Relaxed structures: YNi4In

In YNi4In, every Y atom was replaced by Nd or Gd. Each began in the structure of YNi4In, and the atoms and the lattice relaxed within its symmetry.

YNi4In (F-43m), relaxed in PBEsol (our DFT code):
{"group": "F-43m", "cell": {"a": 6.949}, "sites": [["In", "4c", 0.25, 0.25, 0.25], ["Ni", "16e", 0.124, 0.124, 0.624], ["Y", "4a", 0, 0, 0]]}

YNi4In (F-43m), relaxed in AM05+U (VASP):
{"group": "F-43m", "cell": {"a": 6.945}, "sites": [["In", "4c", 0.25, 0.25, 0.25], ["Ni", "16e", 0.124, 0.124, 0.624], ["Y", "4a", 0, 0, 0]]}

YNi4In (F-43m), relaxed in SCAN+rVV10 (VASP):
{"group": "F-43m", "cell": {"a": 6.944}, "sites": [["In", "4c", 0.25, 0.25, 0.25], ["Ni", "16e", 0.1237, 0.1237, 0.6237], ["Y", "4a", 0, 0, 0]]}

YNi4In (F-43m), relaxed in HSE12 (our DFT code):
{"group": "F-43m", "cell": {"a": 6.98}, "sites": [["In", "4c", 0.25, 0.25, 0.25], ["Ni", "16e", 0.1238, 0.1238, 0.6238], ["Y", "4a", 0, 0, 0]]}

NdNi4In (F-43m), spin-polarized, relaxed in PBEsol (our DFT code):
{"group": "F-43m", "cell": {"a": 6.992}, "sites": [["In", "4c", 0.25, 0.25, 0.25], ["Nd", "4a", 0, 0, 0], ["Ni", "16e", 0.1238, 0.1238, 0.6238]]}

NdNi4In (F-43m), spin-polarized, relaxed in AM05+U (VASP):
{"group": "F-43m", "cell": {"a": 7.029}, "sites": [["In", "4c", 0.25, 0.25, 0.25], ["Nd", "4a", 0, 0, 0], ["Ni", "16e", 0.1236, 0.1236, 0.6236]]}

GdNi4In (F-43m), spin-polarized, relaxed in AM05+U (VASP):
{"group": "F-43m", "cell": {"a": 6.975}, "sites": [["Gd", "4a", 0, 0, 0], ["In", "4c", 0.25, 0.25, 0.25], ["Ni", "16e", 0.1239, 0.1239, 0.6239]]}

GdNi4In (F-43m), spin-polarized, relaxed in SCAN+rVV10 (VASP):
{"group": "F-43m", "cell": {"a": 6.954}, "sites": [["Gd", "4a", 0, 0, 0], ["In", "4c", 0.25, 0.25, 0.25], ["Ni", "16e", 0.1237, 0.1237, 0.6237]]}
